Relaxed structures from a DFT study of an O vacancy near the interface of SiO2 on Si(111)

They can include metastable forms and reference structures, such as a clean host or a free molecule. Learned potentials proposed many of the starting structures, and made any amorphous part.

A periodic cell (H12O169Si364, charge +1, net moment 1 μB), relaxed in HSE06:
545
Lattice="11.5491 13.3358 0 -11.5491 13.3358 0 -0.2515 0.7446 30.4363" pbc="T T T"
Si -1.992 3.611 0.55
Si -0.104 0.279 0.696
Si 1.976 3.453 0.741
Si 0.034 6.896 0.736
Si 3.743 6.935 0.737
Si -5.95 10.332 0.708
Si -1.957 10.252 0.668
Si 1.842 10.282 0.701
Si 5.608 10.329 0.679
Si -3.992 13.539 0.703
Si 7.612 13.544 0.654
Si 0.032 20.227 0.747
Si 3.772 20.282 0.747
Si -1.956 23.584 0.665
Si 1.858 23.613 0.738
Si -7.775 13.731 0.795
Si -0.176 13.736 0.758
Si 3.83 13.74 0.839
Si 2.001 16.797 0.814
Si -5.856 16.941 0.845
Si -3.922 20.169 0.845
Si -3.922 6.859 0.857
Si -1.917 16.946 0.888
Si 5.698 16.94 0.853
Si 7.597 9.155 1.336
Si 1.835 12.558 1.345
Si -0.072 2.505 1.437
Si -3.957 9.176 1.36
Si 7.668 15.798 1.412
Si 1.899 5.716 1.495
Si -1.931 5.798 1.479
Si -0.053 9.138 1.492
Si -7.795 9.157 1.549
Si 3.75 9.164 1.512
Si -9.698 12.521 1.45
Si -2.033 12.477 1.458
Si 5.699 12.503 1.536
Si 9.545 12.466 1.466
Si -3.902 15.797 1.476
Si 1.915 19.07 1.503
Si -0.05 22.469 1.495
Si -5.906 12.513 1.551
Si -5.888 19.164 1.582
Si -1.928 19.185 1.575
Si 5.673 19.162 1.598
Si 0.001 15.868 1.676
Si -7.713 15.839 1.765
Si 3.86 15.845 1.816
Si 7.619 9.154 3.747
Si -0.07 2.494 3.816
Si -1.957 5.8 3.836
Si -0.069 9.143 3.84
Si -3.928 9.161 3.76
Si -9.699 12.501 3.822
Si -1.997 12.49 3.83
Si 1.829 12.519 3.766
Si 9.55 12.478 3.824
Si 7.659 15.808 3.799
Si -0.068 22.476 3.847
Si 1.874 5.774 3.855
Si -7.772 9.153 3.888
Si 3.773 9.155 3.858
Si -5.868 12.496 3.895
Si 5.702 12.494 3.88
Si -3.91 15.805 3.851
Si 1.884 19.115 3.87
Si -5.864 19.163 3.915
Si -1.959 19.152 3.913
Si 5.694 19.162 3.926
Si -0.035 15.818 4
Si -7.755 15.826 4.054
Si 3.81 15.832 4.097
Si -3.898 4.699 4.606
Si -2.009 8.04 4.593
Si 1.854 8.017 4.61
Si -5.83 8.063 4.644
Si 5.715 8.065 4.63
Si -3.924 11.366 4.605
Si -0.067 11.378 4.597
Si 3.75 11.392 4.607
Si 7.632 11.356 4.608
Si 9.568 14.701 4.612
Si -3.913 18.041 4.628
Si -2.011 21.396 4.624
Si 1.854 21.355 4.629
Si -0.07 24.71 4.611
Si -0.056 4.694 4.65
Si 3.783 4.723 4.731
Si -7.794 11.382 4.657
Si -9.72 14.701 4.667
Si -5.814 14.699 4.708
Si -1.995 14.698 4.658
Si 1.871 14.676 4.728
Si 5.764 14.7 4.692
Si -0.042 18.054 4.704
Si 3.791 18.068 4.753
Si -3.903 4.708 6.964
Si -0.062 4.702 6.997
Si -2.002 8.04 6.965
Si 1.854 8.03 6.963
Si -5.832 8.056 6.997
Si 5.712 8.057 6.986
Si -7.783 11.379 7.012
Si -3.915 11.365 6.969
Si -0.073 11.377 6.961
Si 3.76 11.384 6.978
Si 7.634 11.361 6.97
Si -9.715 14.698 7.021
Si -5.827 14.698 7.043
Si -1.999 14.699 7.01
Si 5.739 14.698 7.032
Si 9.56 14.704 6.974
Si -3.914 18.048 6.982
Si -0.055 18.051 7.04
Si -2.004 21.388 6.99
Si 1.856 21.366 6.981
Si -0.076 24.71 6.97
Si 3.781 4.716 7.056
Si 1.855 14.681 7.069
Si 3.787 18.056 7.074
Si 1.839 10.252 7.745
Si -0.088 0.247 7.792
Si -1.992 3.593 7.755
Si 1.851 3.591 7.792
Si -3.917 6.928 7.774
Si -0.07 6.933 7.755
Si 3.784 6.947 7.773
Si -5.842 10.275 7.776
Si -1.991 10.261 7.759
Si 5.699 10.278 7.761
Si -7.774 13.601 7.802
Si -3.911 13.573 7.79
Si -0.087 13.578 7.803
Si 3.801 13.591 7.812
Si 7.654 13.575 7.777
Si -5.826 16.934 7.778
Si -1.995 16.934 7.765
Si 1.86 16.924 7.808
Si 5.734 16.934 7.772
Si -3.924 20.271 7.78
Si -0.069 20.282 7.782
Si 3.788 20.287 7.789
Si -1.992 23.605 7.78
Si 1.837 23.588 7.761
Si -1.995 3.6 10.103
Si 1.851 3.594 10.135
Si -3.922 6.933 10.139
Si -0.061 6.934 10.114
Si 3.78 6.935 10.117
Si 1.83 10.245 10.099
Si -5.842 10.272 10.132
Si -1.992 10.266 10.126
Si 5.701 10.274 10.121
Si -3.921 13.575 10.133
Si 7.638 13.578 10.126
Si 11.453 13.582 10.148
Si -5.82 16.933 10.117
Si -1.998 16.938 10.11
Si 1.857 16.929 10.149
Si 5.736 16.933 10.113
Si -3.927 20.273 10.142
Si -0.059 20.278 10.134
Si 3.786 20.273 10.13
Si -1.992 23.607 10.142
Si 1.83 23.581 10.113
Si -7.775 13.602 10.164
Si -0.098 13.579 10.154
Si 3.788 13.596 10.17
Si -0.086 2.483 10.889
Si -1.981 5.827 10.884
Si 1.865 5.817 10.908
Si -0.086 9.141 10.937
Si -7.779 9.161 10.882
Si -3.913 9.164 10.914
Si 3.767 9.159 10.871
Si -9.711 12.461 10.891
Si -5.844 12.484 10.94
Si 1.841 12.459 10.883
Si 5.718 12.483 10.94
Si -3.903 15.8 10.887
Si -0.087 15.819 10.888
Si 7.651 15.801 10.888
Si -7.75 15.852 10.895
Si 3.809 15.85 10.896
Si -5.859 19.147 10.909
Si 5.697 19.144 10.915
Si -1.984 19.167 10.885
Si 1.869 19.156 10.916
Si -3.918 22.505 10.913
Si -2.022 12.474 10.961
Si 9.532 12.48 10.968
Si -0.086 22.483 10.955
Si -0.085 2.486 13.229
Si -1.967 5.831 13.23
Si 3.758 9.155 13.208
Si -9.723 12.445 13.234
Si 1.825 12.444 13.222
Si -3.89 15.796 13.229
Si -0.084 15.822 13.226
Si 7.66 15.798 13.233
Si -7.737 15.88 13.239
Si 3.818 15.88 13.239
Si -1.968 19.171 13.228
Si 3.761 22.493 13.218
Si 1.875 5.814 13.268
Si -0.104 9.132 13.312
Si -3.912 9.167 13.275
Si -5.848 12.487 13.302
Si -2.052 12.485 13.329
Si 5.708 12.487 13.301
Si 9.501 12.489 13.338
Si -5.87 19.135 13.263
Si 5.686 19.133 13.272
Si 1.879 19.155 13.273
Si -3.915 22.508 13.273
Si -0.101 22.471 13.327
Si -9.665 14.708 13.841
Si 1.886 14.708 13.829
Si -3.886 4.696 13.929
Si -5.855 8.046 13.945
Si 5.692 8.047 13.938
Si -3.892 18.035 13.908
Si -0.054 4.702 14.021
Si 1.862 8.034 14.035
Si -7.785 11.36 14.025
Si 3.764 11.361 14.006
Si -5.835 14.74 14.017
Si 5.717 14.74 14.021
Si -0.052 18.041 14.013
Si 1.868 21.374 14.049
Si -2.038 8.013 14.124
Si -0.125 11.371 14.053
Si -1.978 14.721 14.106
Si 9.57 14.725 14.114
Si -2.04 21.352 14.123
Si -0.122 24.71 14.068
Si -3.963 11.354 14.181
Si 7.59 11.357 14.188
Si -7.782 18.065 14.185
Si 3.769 18.066 14.185
Si -9.629 14.682 16.123
Si 1.921 14.684 16.109
Si -3.874 18.002 16.213
Si 7.684 17.996 16.241
Si -5.862 8.045 16.261
Si 5.687 8.046 16.251
Si 3.725 11.35 16.345
Si -0.024 4.711 16.368
Si 1.87 8.035 16.384
Si -7.818 11.348 16.368
Si -0.191 11.364 16.405
Si -5.841 14.751 16.356
Si 5.708 14.751 16.363
Si -0.021 18.051 16.356
Si 1.879 21.379 16.4
Si -0.186 24.701 16.421
Si -2.078 7.946 16.518
Si -1.951 14.745 16.494
Si 9.594 14.747 16.503
Si -2.076 21.285 16.514
Si -4.012 11.333 16.598
Si 7.541 11.337 16.605
Si -7.785 18.071 16.632
Si 3.763 18.075 16.63
Si -7.754 13.588 17.023
Si 0.064 13.622 17.043
Si 3.79 13.585 17.013
Si -4.103 6.792 17.147
Si 1.753 10.276 17.057
Si -11.492 13.625 17.054
Si 1.809 16.785 17.144
Si -5.749 16.981 17.143
Si -4.099 20.129 17.134
Si 1.758 23.617 17.087
Si 1.809 3.448 17.156
Si -1.94 3.682 17.228
Si -0.044 6.927 17.162
Si 5.544 10.168 17.246
Si -3.945 13.645 17.156
Si 7.601 13.649 17.17
Si -1.949 17.026 17.187
Si 5.793 16.983 17.152
Si -0.04 20.267 17.153
Si 3.845 7.06 17.288
Si -5.999 10.159 17.27
Si -2.071 10.164 17.296
Si 3.85 20.396 17.309
Si -2.066 23.5 17.302
H -7.802 13.626 18.501
H 3.732 13.612 18.492
O -11.028 13.793 18.635
O 0.551 13.779 18.621
O 1.516 2.985 18.731
O -4.636 6.471 18.699
O 1.619 10.306 18.685
O 1.52 16.318 18.719
O -5.379 17.209 18.744
O -4.62 19.799 18.687
O 1.64 23.652 18.717
O -4.133 13.861 18.78
O 7.413 13.874 18.794
O 6.134 17.221 18.758
O -1.861 17.283 18.818
O -1.831 3.915 18.866
O 4.12 7.471 18.886
O -6.308 9.86 18.884
O 5.209 9.883 18.855
O -2.02 9.952 18.944
O 4.135 20.795 18.91
O -2.001 23.281 18.948
Si 0.156 6.832 19.495
Si -10.365 14.957 19.543
Si 1.199 14.951 19.529
Si 0.153 20.176 19.484
Si -4.979 18.512 19.63
Si 6.559 18.516 19.642
Si 4.504 8.765 19.82
H 1.205 5.862 19.881
Si -7.017 8.746 19.854
H 1.176 19.182 19.88
O -1.301 6.275 20.032
O -1.324 19.645 19.998
O 0.577 8.3 20.098
Si 1.583 9.579 20.113
O -3.602 11.665 20.073
O 7.992 11.682 20.062
Si -3.535 13.27 20.139
O 0.6 21.63 20.098
Si 1.606 22.91 20.139
Si -2.033 4.826 20.2
Si 8.015 13.286 20.154
Si -2.033 18.184 20.159
O -2.013 13.758 20.318
O -9.024 14.4 20.251
O 2.54 14.421 20.257
Si -2.67 10.379 20.359
O 9.518 13.811 20.352
Si -2.65 23.719 20.361
O -3.625 4.914 20.458
O 3.107 9.217 20.491
O -3.62 18.254 20.471
O 3.132 22.545 20.514
O -6.258 18.721 20.613
O 0.125 1.889 20.727
O 0.129 15.207 20.705
O 5.31 18.723 20.664
O -3.577 9.24 21.048
O -3.595 22.6 21.03
O -6.035 8.525 21.147
O 5.489 8.556 21.105
O 1.087 10.686 21.167
O 1.103 23.995 21.213
O -1.525 10.728 21.421
O -4.351 13.798 21.393
O 7.168 13.767 21.407
Si -0.93 14.216 21.413
Si 10.624 14.227 21.442
O -1.328 17.487 21.411
O -1.508 24.038 21.437
O -1.417 4.156 21.514
O -6.797 14.695 21.526
O 4.747 14.71 21.567
Si -8.394 14.765 21.682
Si 3.151 14.781 21.697
Si 6.665 9.233 22.005
Si -0.141 11.287 21.996
O -0.193 12.898 21.978
Si -0.132 24.615 22.023
O -0.188 26.226 21.956
Si -4.842 9.173 22.056
O -8.853 16.258 22.118
O 2.695 16.271 22.145
Si -6.422 18.875 22.215
Si 5.177 18.852 22.27
Si -5.521 14.219 22.376
Si 6.026 14.222 22.405
O 6.294 10.716 22.545
O 1.303 6.805 22.637
O -5.209 10.642 22.632
O -1.568 15.132 22.592
O 10.002 15.116 22.65
O -5.011 19.52 22.625
O 1.361 20.143 22.616
O -4.93 6.1 22.682
O 3.859 6.442 22.692
O -8.904 13.742 22.837
O 2.613 13.753 22.841
Si -1.119 16.689 22.78
O 3.918 19.765 22.754
Si -1.13 3.343 22.862
H 0.533 7.202 23.044
O -6.473 17.464 23.001
H 0.592 20.566 22.996
O 5.105 17.446 23.063
O 0.408 3.418 23.248
O -5.947 13.001 23.318
O -4.961 15.382 23.328
O 0.395 16.729 23.265
O -4.449 8.406 23.449
O 5.586 13.03 23.374
O 6.613 15.376 23.351
O -4.551 21.837 23.425
Si 1.973 3.359 23.505
O 0.023 10.786 23.51
Si 1.962 16.701 23.527
Si 2.51 6.315 23.597
Si 2.539 19.658 23.616
O 0.018 24.148 23.55
Si -5.492 11.587 23.904
Si 6.045 11.585 23.88
O -1.925 17.428 23.946
Si -4.607 20.317 23.949
O 2.444 4.777 24.045
Si -4.532 6.896 24.011
O -1.875 4.019 24.11
Si 5.985 16.624 24.13
Si -5.587 16.653 24.071
O 2.424 18.121 24.071
Si -9.283 14.016 24.394
Si 2.256 14.011 24.401
O -3.164 19.784 24.475
O -3.135 6.328 24.632
O -9.214 15.605 24.641
O -10.796 13.564 24.669
O 0.742 13.566 24.721
O 2.314 15.6 24.665
O -4.378 17.505 24.684
O 4.825 11.034 24.779
O -6.71 11.058 24.815
O 7.206 17.407 24.81
Si 0.737 10.495 24.91
O 2.308 10.826 24.93
O 7.338 11.722 24.861
O -4.21 11.795 24.893
H 9.859 13.074 24.907
Si -2.941 18.209 24.897
O 2.388 7.085 25.027
H -1.696 13.133 25.03
O -5.783 20.027 25.044
O 2.393 20.459 25.025
Si 0.729 23.893 24.964
O 2.31 24.194 24.958
Si -2.915 4.762 25.06
O 5.797 19.971 25.067
O 0.596 8.938 25.244
O -8.242 13.236 25.349
O 3.287 13.209 25.346
O -6.522 16.21 25.313
O 5.008 16.195 25.347
O 0.597 22.331 25.305
Si 3.548 11.626 25.564
Si -7.998 11.656 25.586
Si -0.427 26.371 25.64
Si -0.401 12.956 25.677
O 0.005 11.428 26.006
O 0.016 24.855 26.048
Si 1.477 7.882 26.09
Si 1.494 21.254 26.102
Si 7.543 11.931 26.455
Si -3.987 12 26.482
O -2.458 4.636 26.608
Si -5.824 19.622 26.613
Si 5.739 19.603 26.646
O 8.934 11.233 26.903
O -2.597 11.287 26.908
O 7.525 13.493 26.865
O -3.919 13.566 26.904
Si -6.442 16.6 26.876
Si 5.094 16.582 26.911
O 0.343 7.102 26.969
O 10.996 13.942 26.958
O 5.785 18.038 27.032
O -5.755 18.057 26.978
O 0.385 20.429 26.974
O -0.4 13.723 27.118
O -4.493 7.001 27.176
O 2.462 8.564 27.182
O 3.764 11.42 27.157
O -7.78 11.454 27.181
O -4.506 20.341 27.16
O 2.489 21.921 27.193
O 4.368 6.795 27.29
O 6.365 11.205 27.259
O -5.175 11.329 27.312
O 4.384 20.139 27.306
O -0.56 16.387 27.532
O -5.555 15.498 27.646
O -7.876 16.622 27.59
O 3.639 16.648 27.611
O 5.921 15.444 27.684
O -0.614 3.132 27.791
O -0.911 9.351 27.793
O 8.485 15.726 27.785
O -0.916 22.643 27.796
Si -2.127 3.687 27.879
Si 0.134 14.961 27.931
O -9.964 15.116 27.938
Si -0.012 1.65 28.045
Si 3.745 8.069 28.033
O -6.634 9.245 28.008
Si 5.011 10.819 28.002
Si -6.528 10.853 28.014
Si -4.247 14.676 28.024
Si 7.304 14.667 27.95
O -2.065 20.289 28.019
Si 3.783 21.436 28.03
O -2.072 7.037 28.12
Si -0.632 7.766 28.084
O 4.868 9.218 28.064
Si -2.228 10.25 28.089
O 1.691 14.989 28.106
O -3.029 15.748 28.082
Si -0.638 21.055 28.066
Si -2.226 23.553 28.096
O -3.472 9.225 28.245
Si -3.569 7.614 28.307
Si -3.545 20.894 28.29
O -3.449 22.504 28.29
Si -8.83 15.966 28.702
Si -1.7 16.336 28.686
Si 2.796 15.98 28.793
O -2.325 4.398 29.327
O -0.741 15 29.436
O -0.442 1.078 29.492
O 0.025 7.611 29.542
O 3.354 7.668 29.535
O -2.061 11.088 29.459
O -6.499 11.342 29.542
O 5.069 11.365 29.514
O -4.352 14.05 29.501
O 7.3 14.088 29.455
O -0.04 20.883 29.55
O 3.404 21.063 29.543
O -2.054 24.398 29.458
O 2.035 3.82 29.587
H 1.602 10.959 29.647
O -8.013 14.908 29.631
O 1.985 17.104 29.648
O -4.267 7.231 29.693
O 3.678 14.973 29.69
O -1.902 17.557 29.657
O -4.178 20.461 29.696
H 1.63 24.312 29.684
H -6.226 17.67 29.797
H 5.252 17.687 29.813
